Relaxed structures from a DFT study of these cases:
- tetrakis(dimethylamido)hafnium adsorbed on a full inhibitor layer of butanal (bound by butanal → C4H7O* + ½ H2; 3.8 per nm²) on bare Ru(0001)
- the reaction [C4H7O]* + Hf(NMe2)4 → NMe2* + [C4H7O]Hf(NMe2)3* (Hf(NMe2)4 = tetrakis(dimethylamido)hafnium) at a full inhibitor layer of butanal (bound by butanal → C4H7O* + ½ H2; 3.8 per nm²) on bare Ru(0001)
- the reaction Hf(NMe2)4 → C8H23HfN4* + H* (by C-H scission; Hf(NMe2)4 = tetrakis(dimethylamido)hafnium) at a full inhibitor layer of butanal (bound by butanal → C4H7O* + ½ H2; 3.8 per nm²) on bare Ru(0001)
- the reaction Hf(NMe2)4 → Hf(NMe2)3* + NMe2* (Hf(NMe2)4 = tetrakis(dimethylamido)hafnium) at a full inhibitor layer of butanal (bound by butanal → C4H7O* + ½ H2; 3.8 per nm²) on bare Ru(0001)
- tetrakis(dimethylamido)hafnium adsorbed on a full inhibitor layer of butanal (bound by butanal → C4H7O* + ½ H2; 3.8 per nm²), less one molecule per cell, on bare Ru(0001)
- the reaction Hf(NMe2)4 → Hf(NMe2)3* + NMe2* (Hf(NMe2)4 = tetrakis(dimethylamido)hafnium) at a full inhibitor layer of butanal (bound by butanal → C4H7O* + ½ H2; 3.8 per nm²), less one molecule per cell, on bare Ru(0001)
- the reaction [C4H7O]* + Hf(NMe2)4 → NMe2* + [C4H7O]Hf(NMe2)3* (Hf(NMe2)4 = tetrakis(dimethylamido)hafnium) at a full inhibitor layer of butanal (bound by butanal → C4H7O* + ½ H2; 3.8 per nm²), less one molecule per cell, on bare Ru(0001)
- the reaction Hf(NMe2)4 → C8H23HfN4* + H* (by C-H scission; Hf(NMe2)4 = tetrakis(dimethylamido)hafnium) at a full inhibitor layer of butanal (bound by butanal → C4H7O* + ½ H2; 3.8 per nm²), less one molecule per cell, on bare Ru(0001)

They can include metastable forms and reference structures, such as a clean host or a free molecule. Learned potentials proposed many of the starting structures, and made any amorphous part.

A slab (C32H66HfN4O6Ru100), relaxed in r2SCAN+rVV10 with the first 50 atoms held:
209
Lattice="13.485 0 0 -6.7425 11.6784 0 0 0 30" pbc="T T F"
Ru 0 1.557 6
Ru 2.697 1.557 6
Ru 5.394 1.557 6
Ru 8.091 1.557 6
Ru 10.788 1.557 6
Ru -1.349 3.893 6
Ru 1.348 3.893 6
Ru 4.045 3.893 6
Ru 6.742 3.893 6
Ru 9.439 3.893 6
Ru -2.697 6.229 6
Ru 0 6.229 6
Ru 2.697 6.229 6
Ru 5.394 6.229 6
Ru 8.091 6.229 6
Ru -4.046 8.564 6
Ru -1.349 8.564 6
Ru 1.348 8.564 6
Ru 4.045 8.564 6
Ru 6.742 8.564 6
Ru -5.394 10.9 6
Ru -2.697 10.9 6
Ru 0 10.9 6
Ru 2.697 10.9 6
Ru 5.394 10.9 6
Ru 1.348 0.779 8.126
Ru 4.045 0.779 8.126
Ru 6.742 0.779 8.126
Ru 9.439 0.779 8.126
Ru 12.136 0.779 8.126
Ru 0 3.114 8.126
Ru 2.697 3.114 8.126
Ru 5.394 3.114 8.126
Ru 8.091 3.114 8.126
Ru 10.788 3.114 8.126
Ru -1.349 5.45 8.126
Ru 1.348 5.45 8.126
Ru 4.045 5.45 8.126
Ru 6.742 5.45 8.126
Ru 9.439 5.45 8.126
Ru -2.697 7.786 8.126
Ru 0 7.786 8.126
Ru 2.697 7.786 8.126
Ru 5.394 7.786 8.126
Ru 8.091 7.786 8.126
Ru -4.046 10.121 8.126
Ru -1.349 10.121 8.126
Ru 1.348 10.121 8.126
Ru 4.045 10.121 8.126
Ru 6.742 10.121 8.126
Ru 2.687 1.557 10.234
Ru 8.084 1.559 10.242
Ru 10.8 1.553 10.222
Ru 9.438 3.878 10.246
Ru 5.395 6.214 10.244
Ru 8.07 6.237 10.238
Ru -1.35 8.558 10.236
Ru 4.041 8.565 10.241
Ru 6.748 8.55 10.249
Ru -2.691 10.882 10.234
Ru -0.014 10.907 10.246
Ru 2.691 10.892 10.23
Ru 5.389 10.899 10.241
Ru 5.397 1.55 10.25
Ru -0.003 1.561 10.267
Ru -1.346 3.882 10.272
Ru 1.347 3.889 10.26
Ru 4.041 3.884 10.253
Ru 6.73 3.891 10.3
Ru -2.701 6.236 10.263
Ru 0.004 6.216 10.257
Ru 2.682 6.232 10.263
Ru -4.055 8.556 10.277
Ru 1.342 8.555 10.254
Ru -5.407 10.895 10.263
Ru 4 0.73 12.329
Ru 9.396 0.733 12.342
Ru 1.352 0.769 12.297
Ru 6.767 0.784 12.296
Ru 12.147 0.786 12.272
Ru 2.758 3.112 12.299
Ru 5.327 3.1 12.328
Ru 8.144 3.106 12.293
Ru 10.726 3.111 12.318
Ru -1.374 5.438 12.273
Ru 1.316 5.432 12.336
Ru 4.037 5.448 12.276
Ru 9.429 5.452 12.278
Ru 0.014 7.768 12.306
Ru 2.707 7.803 12.307
Ru 8.098 7.766 12.346
Ru -4.071 10.109 12.284
Ru -1.316 10.118 12.303
Ru 1.354 10.119 12.261
Ru 6.671 10.136 12.322
Ru 4.099 10.162 12.272
Ru -0.031 3.088 12.398
Ru 6.713 5.416 12.394
Ru -2.669 7.758 12.372
Ru 5.314 7.762 12.367
O 3.883 2.794 14.149
O 9.445 2.863 14.126
H 3.192 8.557 14.105
O 5.27 10 14.085
C 2.834 0.577 14.22
H 1.85 1.126 14.225
C 7.976 6.071 14.215
H -0.261 7.984 14.201
C -1.294 8.527 14.176
C 8.4 0.636 14.295
H 7.396 1.13 14.335
H 8.949 5.478 14.252
C 4.088 7.874 14.254
O -1.243 9.826 14.336
H -4.081 10.033 14.271
C 3.959 1.46 14.376
C 9.517 1.532 14.364
O 1 5.18 14.353
O 8.083 7.382 14.355
C 5.273 8.671 14.365
C 0.811 3.881 14.491
H 1.277 10.176 14.509
C -0.448 3.243 14.591
C 6.79 5.364 14.589
H -1.179 5.922 14.622
C -2.38 7.686 14.568
H -1.316 3.892 14.687
H 12.401 1.173 14.817
H 1.694 3.306 14.795
H 7.257 3.261 14.753
H 3.609 5.798 14.779
H 10.378 1.207 14.948
C -3.962 10.93 14.948
H 4.789 1.139 15.011
H 6.044 6.054 14.966
H -3.223 8.194 15.03
H 6.097 8.336 14.997
C 1.727 11.021 15.077
H -2.833 5.667 15.189
C -2 6.373 15.203
H 2.779 10.754 15.228
C 6.804 4.055 15.346
C 3.752 6.781 15.255
H 1.646 7.264 15.275
C -0.563 1.962 15.383
H -2.996 10.736 15.416
H -6.078 10.912 15.423
H 5.765 3.758 15.512
H 0.436 1.562 15.57
C -5.117 10.812 15.935
H 4.556 6.674 15.989
C 2.47 7.167 15.985
H -0.072 11.332 16.24
H -5.099 9.834 16.421
C 0.984 11.107 16.407
H 8.625 4.325 16.489
H 2.61 8.123 16.496
H 11.215 2.614 16.56
H 3.564 4.254 16.594
C -1.497 6.547 16.638
C 12.211 2.19 16.716
C 7.56 4.161 16.671
H 2.198 6.406 16.716
H -0.624 7.204 16.664
H -5.048 11.584 16.706
H 1.04 10.159 16.947
H 8.158 0.212 17.035
H 4.625 9.317 17.042
H -1.206 5.584 17.066
H 6.429 7.503 17.243
H 12.102 1.253 17.269
H -0.71 2.89 17.338
H 7.455 3.243 17.256
H 7.193 4.993 17.276
H -2.272 6.985 17.271
H 1.263 4.46 17.417
C 3.9 4.196 17.642
H 4.908 4.622 17.689
H 3.985 3.126 17.892
C 4.472 9.184 18.127
C 6.181 7.53 18.318
H 3.43 9.433 18.35
C 1.657 4.366 18.444
H 1.304 7.743 18.448
N 3.004 4.887 18.545
N 4.788 7.842 18.562
H 5.106 9.932 18.629
H 1.616 3.298 18.707
H 6.439 6.553 18.741
H 6.85 8.272 18.782
H 0.98 4.903 19.114
C 1.011 7.958 19.483
Hf 3.608 6.522 19.611
H 0.027 7.489 19.64
H 0.876 9.047 19.566
N 2.003 7.462 20.417
H 4.567 3.736 20.85
N 4.796 5.802 21.084
H 6.196 4.239 21.347
C 5.121 4.446 21.466
H 5.292 7.797 21.538
H 6.622 6.65 21.755
C 1.631 7.709 21.792
C 5.534 6.779 21.863
H 0.682 7.216 22.049
H 1.502 8.783 21.99
H 4.871 4.251 22.519
H 2.399 7.329 22.468
H 5.298 6.709 22.935

A slab (C32H66HfN4O6Ru100), relaxed in r2SCAN+rVV10 with the first 50 atoms held:
209
Lattice="13.485 0 0 -6.7425 11.6784 0 0 0 30" pbc="T T F"
Ru 0 1.557 6
Ru 2.697 1.557 6
Ru 5.394 1.557 6
Ru 8.091 1.557 6
Ru 10.788 1.557 6
Ru -1.349 3.893 6
Ru 1.348 3.893 6
Ru 4.045 3.893 6
Ru 6.742 3.893 6
Ru 9.439 3.893 6
Ru -2.697 6.229 6
Ru 0 6.229 6
Ru 2.697 6.229 6
Ru 5.394 6.229 6
Ru 8.091 6.229 6
Ru -4.046 8.564 6
Ru -1.349 8.564 6
Ru 1.348 8.564 6
Ru 4.045 8.564 6
Ru 6.742 8.564 6
Ru -5.394 10.9 6
Ru -2.697 10.9 6
Ru 0 10.9 6
Ru 2.697 10.9 6
Ru 5.394 10.9 6
Ru 1.348 0.779 8.126
Ru 4.045 0.779 8.126
Ru 6.742 0.779 8.126
Ru 9.439 0.779 8.126
Ru 12.136 0.779 8.126
Ru 0 3.114 8.126
Ru 2.697 3.114 8.126
Ru 5.394 3.114 8.126
Ru 8.091 3.114 8.126
Ru 10.788 3.114 8.126
Ru -1.349 5.45 8.126
Ru 1.348 5.45 8.126
Ru 4.045 5.45 8.126
Ru 6.742 5.45 8.126
Ru 9.439 5.45 8.126
Ru -2.697 7.786 8.126
Ru 0 7.786 8.126
Ru 2.697 7.786 8.126
Ru 5.394 7.786 8.126
Ru 8.091 7.786 8.126
Ru -4.046 10.121 8.126
Ru -1.349 10.121 8.126
Ru 1.348 10.121 8.126
Ru 4.045 10.121 8.126
Ru 6.742 10.121 8.126
Ru -0.007 1.554 10.249
Ru 2.688 1.56 10.247
Ru 8.08 1.558 10.239
Ru 10.798 1.551 10.223
Ru 9.437 3.881 10.245
Ru -0.002 6.222 10.241
Ru 5.395 6.214 10.242
Ru 8.073 6.238 10.237
Ru 6.747 8.549 10.249
Ru -1.356 8.562 10.241
Ru 4.037 8.565 10.238
Ru -2.691 10.898 10.242
Ru -0.015 10.91 10.248
Ru 2.69 10.891 10.23
Ru 5.385 10.897 10.241
Ru 5.385 1.547 10.258
Ru -1.351 3.885 10.272
Ru 1.358 3.885 10.254
Ru 4.035 3.884 10.261
Ru 6.735 3.894 10.284
Ru -2.698 6.234 10.278
Ru 2.692 6.231 10.256
Ru -4.047 8.558 10.279
Ru 1.341 8.556 10.252
Ru -5.406 10.887 10.264
Ru 9.392 0.737 12.337
Ru 1.335 0.76 12.296
Ru 6.755 0.79 12.303
Ru 12.142 0.776 12.267
Ru 2.751 3.118 12.329
Ru 5.383 3.11 12.29
Ru 8.142 3.102 12.289
Ru 10.728 3.11 12.307
Ru -1.298 5.44 12.301
Ru 4.03 5.432 12.282
Ru 9.428 5.449 12.281
Ru 1.292 5.46 12.304
Ru 0.01 7.782 12.291
Ru 2.701 7.795 12.306
Ru 8.1 7.765 12.343
Ru -4.067 10.113 12.288
Ru -1.324 10.123 12.312
Ru 1.353 10.115 12.263
Ru 6.664 10.129 12.318
Ru 4.093 10.154 12.276
Ru 3.981 0.778 12.385
Ru -0.066 3.071 12.397
Ru 6.719 5.414 12.382
Ru -2.666 7.759 12.386
Ru 5.308 7.758 12.355
O 9.351 2.863 14.131
O 0.078 5.336 14.074
H 3.17 8.494 14.145
O 5.245 9.958 14.095
C 2.671 0.506 14.175
H 1.609 0.95 14.16
C 7.959 6.035 14.212
C 4.077 7.821 14.249
C 8.372 0.609 14.281
H 7.354 1.079 14.323
O 3.254 2.844 14.333
H 8.925 5.436 14.265
O 8.068 7.35 14.345
H -0.347 7.952 14.304
C -1.344 8.509 14.256
O -1.271 9.819 14.333
H -4.196 9.971 14.257
C 9.461 1.537 14.367
C 0.279 4.04 14.41
C 5.26 8.624 14.36
C 3.593 1.565 14.478
H 1.284 10.141 14.487
C -0.777 3.122 14.554
H -1.78 3.554 14.563
C 6.757 5.355 14.577
C -2.49 7.743 14.617
H 7.143 3.235 14.744
H 3.849 5.674 14.691
H 1.256 3.817 14.842
H 10.333 1.236 14.95
H 6.035 6.071 14.948
H -3.343 8.344 14.908
C -4.044 10.873 14.919
H 12.482 1.013 15.019
H -2.761 5.608 14.988
H 1.639 6.832 15.012
H 6.09 8.29 14.984
C 1.724 10.992 15.056
H 4.428 1.352 15.156
C 3.787 6.66 15.191
H 2.78 10.741 15.2
C 6.693 4.042 15.322
H -3.049 10.713 15.337
H 5.634 3.783 15.442
C -0.601 1.933 15.466
C -2.349 6.497 15.475
H -6.133 10.825 15.502
H 0.468 1.748 15.612
H -1.29 6.277 15.625
C 2.4 6.813 15.795
H 4.526 6.644 15.998
C -5.146 10.748 15.966
H -0.075 11.263 16.229
H 2.332 7.744 16.369
C 0.986 11.057 16.389
H 8.47 4.231 16.539
H 2.176 5.98 16.464
H -5.084 9.779 16.468
H 11.151 2.368 16.71
C 7.393 4.113 16.68
H 9.366 6.853 16.678
H -5.052 11.536 16.718
C 12.223 2.182 16.822
H 3.33 3.904 16.83
C -3.046 6.701 16.819
H 4.731 9.444 16.776
H 1.065 10.106 16.923
H 8.15 0.165 17.021
H -0.828 3.06 17.306
H 7.221 3.202 17.259
H 7.04 4.963 17.271
H -2.65 7.579 17.335
H 4.737 4.785 17.441
H 6.316 7.533 17.415
H 12.352 1.324 17.486
H -2.904 5.834 17.469
C 3.866 4.202 17.746
H -0.221 8.188 17.681
H 0.329 6.513 17.8
C 4.367 9.393 17.813
H 3.321 9.71 17.817
H 4.233 3.28 18.223
H 1.24 3.925 18.207
C 0.127 7.414 18.385
C 5.869 7.618 18.419
N 4.491 8.064 18.369
H 4.948 10.13 18.391
N 3.032 4.972 18.639
H 5.942 6.631 18.894
H 6.504 8.305 19.001
C 1.861 4.232 19.064
H -0.716 7.194 19.059
N 1.3 7.839 19.114
Hf 3.102 6.896 19.291
H 0.698 9.857 19.337
H 2.126 3.321 19.621
H 1.226 4.842 19.721
C 1.023 8.997 19.941
H 1.917 9.304 20.494
H 0.232 8.797 20.679
H 4.355 8.881 21.194
N 3.657 6.9 21.256
H 3.118 4.913 21.668
C 4.223 8.062 21.907
C 3.527 5.79 22.174
H 5.211 7.842 22.341
H 4.5 5.502 22.601
H 3.585 8.429 22.727
H 2.864 6.032 23.019

A slab (C32H66HfN4O6Ru100), relaxed in r2SCAN+rVV10 with the first 50 atoms held:
209
Lattice="13.485 0 0 -6.7425 11.6784 0 0 0 30" pbc="T T F"
Ru 0 1.557 6
Ru 2.697 1.557 6
Ru 5.394 1.557 6
Ru 8.091 1.557 6
Ru 10.788 1.557 6
Ru -1.349 3.893 6
Ru 1.348 3.893 6
Ru 4.045 3.893 6
Ru 6.742 3.893 6
Ru 9.439 3.893 6
Ru -2.697 6.229 6
Ru 0 6.229 6
Ru 2.697 6.229 6
Ru 5.394 6.229 6
Ru 8.091 6.229 6
Ru -4.046 8.564 6
Ru -1.349 8.564 6
Ru 1.348 8.564 6
Ru 4.045 8.564 6
Ru 6.742 8.564 6
Ru -5.394 10.9 6
Ru -2.697 10.9 6
Ru 0 10.9 6
Ru 2.697 10.9 6
Ru 5.394 10.9 6
Ru 1.348 0.779 8.126
Ru 4.045 0.779 8.126
Ru 6.742 0.779 8.126
Ru 9.439 0.779 8.126
Ru 12.136 0.779 8.126
Ru 0 3.114 8.126
Ru 2.697 3.114 8.126
Ru 5.394 3.114 8.126
Ru 8.091 3.114 8.126
Ru 10.788 3.114 8.126
Ru -1.349 5.45 8.126
Ru 1.348 5.45 8.126
Ru 4.045 5.45 8.126
Ru 6.742 5.45 8.126
Ru 9.439 5.45 8.126
Ru -2.697 7.786 8.126
Ru 0 7.786 8.126
Ru 2.697 7.786 8.126
Ru 5.394 7.786 8.126
Ru 8.091 7.786 8.126
Ru -4.046 10.121 8.126
Ru -1.349 10.121 8.126
Ru 1.348 10.121 8.126
Ru 4.045 10.121 8.126
Ru 6.742 10.121 8.126
Ru 5.391 1.541 10.247
Ru 8.09 1.548 10.244
Ru 2.691 1.557 10.238
Ru 10.783 1.557 10.228
Ru 4.031 3.876 10.249
Ru 9.44 3.881 10.244
Ru 5.393 6.214 10.238
Ru 8.074 6.236 10.231
Ru 6.748 8.548 10.248
Ru -1.349 8.566 10.234
Ru 4.039 8.558 10.246
Ru -2.692 10.894 10.246
Ru -0.01 10.907 10.242
Ru 5.396 10.895 10.236
Ru -0.007 1.562 10.261
Ru -1.349 3.884 10.263
Ru 1.348 3.889 10.274
Ru 6.73 3.899 10.264
Ru -2.696 6.24 10.252
Ru 0 6.226 10.258
Ru 2.69 6.232 10.254
Ru -4.044 8.555 10.277
Ru 1.347 8.558 10.253
Ru -5.401 10.887 10.251
Ru 2.683 10.908 10.257
Ru 1.328 0.742 12.282
Ru 6.75 0.791 12.302
Ru 12.125 0.782 12.278
Ru 2.728 3.111 12.327
Ru 5.395 3.107 12.276
Ru 8.055 3.081 12.267
Ru 10.765 3.108 12.312
Ru -1.374 5.431 12.267
Ru 4.049 5.42 12.269
Ru 9.443 5.443 12.275
Ru 1.339 5.454 12.325
Ru 0.025 7.777 12.311
Ru 2.703 7.807 12.315
Ru 8.106 7.77 12.336
Ru -4.077 10.102 12.287
Ru -1.306 10.105 12.34
Ru 1.359 10.121 12.275
Ru 4.09 10.137 12.266
Ru 6.673 10.117 12.311
Ru 9.4 0.736 12.394
Ru 0.014 3.103 12.361
Ru 6.733 5.395 12.373
Ru -2.66 7.736 12.389
Ru 5.314 7.735 12.375
Ru 3.975 0.797 12.451
H 5.385 0.111 13.312
H 9.134 5.587 14.141
C 8.092 6.108 14.141
O 5.357 9.955 14.068
C 2.62 0.447 14.166
H 1.536 0.821 14.151
H -0.233 7.824 14.184
C -1.289 8.341 14.154
H 3.239 8.45 14.187
H 11.475 0.902 14.343
C 10.501 1.461 14.254
O 10.568 2.782 14.338
C 4.171 7.821 14.303
H -4.061 9.895 14.281
O 3.095 2.825 14.367
H 8.167 3.372 14.429
H -0.904 3.705 14.402
O 1.297 5.353 14.421
O 8.102 7.397 14.377
C 5.356 8.623 14.356
O -1.269 9.639 14.356
C 3.485 1.56 14.484
C 7.039 5.216 14.525
H -1.136 5.72 14.501
C 9.337 0.705 14.595
C 0.084 3.293 14.646
C -2.35 7.478 14.568
H 8.513 1.335 14.931
H 3.668 5.766 14.87
C -4.03 10.82 14.925
C 1.006 4.289 15.034
H 6.195 8.285 14.965
H -0.36 1.234 15.137
H 6.524 3.226 15.064
C 7.413 3.867 15.076
H -2.743 5.418 15.146
H 6.229 5.699 15.057
C -1.932 6.148 15.14
H -3.182 7.964 15.076
H 3.654 10.593 15.07
H 0.106 11.389 15.093
H 4.294 1.369 15.199
H 1.921 10.414 15.177
C 3.959 6.72 15.329
H -6.128 10.637 15.43
H -3.039 10.746 15.383
C 2.748 11.107 15.388
C 0.022 2.132 15.624
H 6.362 1.366 15.802
H 1.943 7.338 15.806
C 6.438 0.289 15.916
H 1.049 1.88 15.909
H 4.893 6.551 15.872
C -5.158 10.63 15.934
H 1.546 4.148 15.987
C 2.883 7.142 16.328
H 4.063 3.414 16.413
H 9.02 4.419 16.418
H -5.057 9.67 16.448
C 8.038 3.944 16.471
H -0.463 6.918 16.545
H 0.215 9.583 16.501
H 11.66 2.682 16.616
C -1.358 6.29 16.551
H -5.159 11.435 16.676
C -0.799 2.415 16.881
H 8.18 2.948 16.906
H 3.186 8.049 16.859
H -1.51 9.473 16.867
C 2.845 11.395 16.888
H -1.089 5.317 16.966
N -0.715 11.415 17.014
H 10.497 0.282 17.103
H 7.414 4.537 17.147
H 2.696 6.355 17.064
H 8.741 0.314 17.239
H 5.62 3.148 17.215
H -2.097 6.752 17.214
C -0.574 9.961 17.151
H -0.372 3.246 17.45
C 4.552 3.34 17.393
H -0.823 1.541 17.54
H 2.874 10.47 17.472
H 1.992 2.545 17.568
H 4.49 4.319 17.89
N 3.977 2.284 18.218
H -0.35 9.715 18.191
H -3.511 10.986 18.237
C 2.573 2.492 18.494
Hf 5.308 0.89 18.733
H 2.411 3.432 19.04
H 2.176 1.676 19.102
H -3.219 9.487 19.12
C -3.381 10.566 19.246
H 8.188 3.387 19.485
H 8.863 0.974 19.618
N 6.882 1.735 19.649
H 6.468 3.787 19.621
H -4.334 10.71 19.774
H 0.859 11.434 19.812
N -2.269 11.204 19.934
C 7.243 3.1 19.964
C 7.888 0.781 20.086
H 7.364 3.238 21.047
H 8.021 0.802 21.176
H -1.802 9.593 21.213
C -2.027 10.668 21.251
H -1.181 11.178 21.716
H -2.9 10.797 21.904

A slab (C32H66HfN4O6Ru100), relaxed in r2SCAN+rVV10 with the first 50 atoms held:
209
Lattice="13.485 0 0 -6.7425 11.6784 0 0 0 30" pbc="T T F"
Ru 0 1.557 6
Ru 2.697 1.557 6
Ru 5.394 1.557 6
Ru 8.091 1.557 6
Ru 10.788 1.557 6
Ru -1.349 3.893 6
Ru 1.348 3.893 6
Ru 4.045 3.893 6
Ru 6.742 3.893 6
Ru 9.439 3.893 6
Ru -2.697 6.229 6
Ru 0 6.229 6
Ru 2.697 6.229 6
Ru 5.394 6.229 6
Ru 8.091 6.229 6
Ru -4.046 8.564 6
Ru -1.349 8.564 6
Ru 1.348 8.564 6
Ru 4.045 8.564 6
Ru 6.742 8.564 6
Ru -5.394 10.9 6
Ru -2.697 10.9 6
Ru 0 10.9 6
Ru 2.697 10.9 6
Ru 5.394 10.9 6
Ru 1.348 0.779 8.126
Ru 4.045 0.779 8.126
Ru 6.742 0.779 8.126
Ru 9.439 0.779 8.126
Ru 12.136 0.779 8.126
Ru 0 3.114 8.126
Ru 2.697 3.114 8.126
Ru 5.394 3.114 8.126
Ru 8.091 3.114 8.126
Ru 10.788 3.114 8.126
Ru -1.349 5.45 8.126
Ru 1.348 5.45 8.126
Ru 4.045 5.45 8.126
Ru 6.742 5.45 8.126
Ru 9.439 5.45 8.126
Ru -2.697 7.786 8.126
Ru 0 7.786 8.126
Ru 2.697 7.786 8.126
Ru 5.394 7.786 8.126
Ru 8.091 7.786 8.126
Ru -4.046 10.121 8.126
Ru -1.349 10.121 8.126
Ru 1.348 10.121 8.126
Ru 4.045 10.121 8.126
Ru 6.742 10.121 8.126
Ru 5.396 1.546 10.239
Ru 2.686 1.56 10.233
Ru 10.785 1.558 10.23
Ru 4.037 3.883 10.243
Ru 9.442 3.882 10.244
Ru 5.397 6.21 10.237
Ru 8.071 6.232 10.237
Ru -1.347 8.558 10.231
Ru 1.348 8.561 10.249
Ru 4.04 8.565 10.245
Ru 6.747 8.551 10.246
Ru -2.69 10.882 10.229
Ru -0.005 10.898 10.224
Ru 5.396 10.898 10.239
Ru 8.089 1.55 10.26
Ru -0.006 1.567 10.275
Ru -1.342 3.882 10.264
Ru 1.352 3.89 10.27
Ru 6.728 3.893 10.291
Ru -2.698 6.237 10.255
Ru 0.004 6.223 10.251
Ru 2.691 6.234 10.256
Ru -4.05 8.55 10.276
Ru -5.408 10.894 10.252
Ru 2.684 10.91 10.258
Ru 3.989 0.726 12.327
Ru 1.34 0.761 12.291
Ru 6.747 0.754 12.292
Ru 12.13 0.79 12.285
Ru 2.762 3.109 12.31
Ru 5.336 3.101 12.346
Ru 8.081 3.084 12.289
Ru 10.764 3.114 12.315
Ru -1.367 5.436 12.265
Ru 4.051 5.44 12.27
Ru 9.438 5.447 12.283
Ru 1.34 5.468 12.321
Ru 0.025 7.782 12.3
Ru 2.708 7.81 12.313
Ru 8.102 7.779 12.333
Ru -4.069 10.107 12.275
Ru -1.309 10.128 12.299
Ru 1.347 10.139 12.269
Ru 4.095 10.143 12.269
Ru 6.674 10.126 12.315
Ru 9.413 0.737 12.409
Ru 0.013 3.111 12.398
Ru 6.74 5.406 12.397
Ru 5.319 7.742 12.37
Ru -2.658 7.752 12.378
H 6.709 2.259 13.332
C -1.286 8.465 14.141
O 5.343 9.94 14.074
C 2.784 0.504 14.176
H 1.791 1.043 14.192
O 3.822 2.741 14.205
H 9.136 5.673 14.159
C 8.103 6.202 14.157
H -0.239 7.944 14.184
H 3.213 8.469 14.162
C 10.495 1.49 14.271
O 10.515 2.811 14.335
C 4.134 7.817 14.28
O -1.252 9.772 14.326
H -4.098 9.948 14.258
H 11.485 0.962 14.354
C 3.897 1.401 14.359
O 1.073 5.442 14.367
O 8.124 7.494 14.375
C 5.327 8.608 14.358
C 1.059 4.144 14.518
C 9.353 0.711 14.616
C -0.097 3.338 14.644
C 7.043 5.329 14.564
H -1.143 5.861 14.573
C -2.354 7.616 14.57
H 8.198 3.517 14.674
H -1.043 3.858 14.736
H 2.021 3.678 14.768
H 3.585 5.764 14.805
H 8.515 1.334 14.932
C -4.001 10.86 14.915
H 4.717 1.045 14.988
H 6.227 5.855 15.046
H 6.155 8.266 14.981
H -0.392 1.233 15.147
H -3.19 8.118 15.053
H 3.678 10.606 15.093
H 0.104 11.494 15.1
H -2.775 5.573 15.166
C -1.957 6.295 15.176
H 6.557 3.393 15.294
C 7.431 4.049 15.257
C 3.882 6.706 15.287
H 1.948 10.439 15.253
H -3.032 10.689 15.392
H -6.119 10.81 15.361
C 2.785 11.13 15.428
C 0.019 2.149 15.575
H 1.079 1.936 15.74
H 1.86 7.335 15.722
H 4.796 6.507 15.851
C -5.166 10.742 15.891
C 6.52 0.341 15.997
H 6.48 1.427 15.975
C 2.785 7.128 16.264
H 0.247 9.581 16.369
H -5.138 9.775 16.4
H 4.377 3.344 16.488
H 8.939 4.861 16.588
C -1.425 6.436 16.603
H -0.515 7.04 16.62
H -5.135 11.541 16.639
C 8.008 4.292 16.653
H 11.771 2.642 16.776
H 3.087 8.028 16.81
C -0.651 2.426 16.919
H -1.431 9.485 16.911
C 2.932 11.444 16.92
H -1.185 5.457 17.025
H 2.573 6.334 16.985
H 10.601 0.317 17.097
C -0.459 9.94 17.118
N -0.571 11.399 17.078
H 8.238 3.345 17.155
H -2.17 6.913 17.249
H 8.852 0.386 17.287
H 2.2 2.503 17.309
H 7.315 4.861 17.282
H -0.198 3.292 17.41
H 5.811 3.092 17.498
C 4.725 3.259 17.527
H 2.962 10.529 17.519
H -0.56 1.567 17.591
H 4.572 4.226 18.028
H -0.136 9.631 18.114
H -3.456 10.964 18.137
N 4.057 2.174 18.236
C 2.627 2.368 18.309
Hf 5.367 0.785 18.813
H 2.141 1.51 18.779
H 2.377 3.263 18.896
H -3.204 9.388 18.887
C -3.355 10.453 19.107
H -4.317 10.565 19.624
H 8.29 3.19 19.726
H 8.869 0.753 19.8
N 6.918 1.587 19.805
H 6.583 3.654 19.813
N -2.248 11.008 19.873
H 0.818 11.257 19.935
C 7.878 0.586 20.242
C 7.318 2.93 20.166
H -1.801 9.267 20.974
C -2.028 10.331 21.128
H 7.987 0.572 21.335
H 7.407 3.038 21.255
H -1.193 10.786 21.663
H -2.914 10.387 21.774
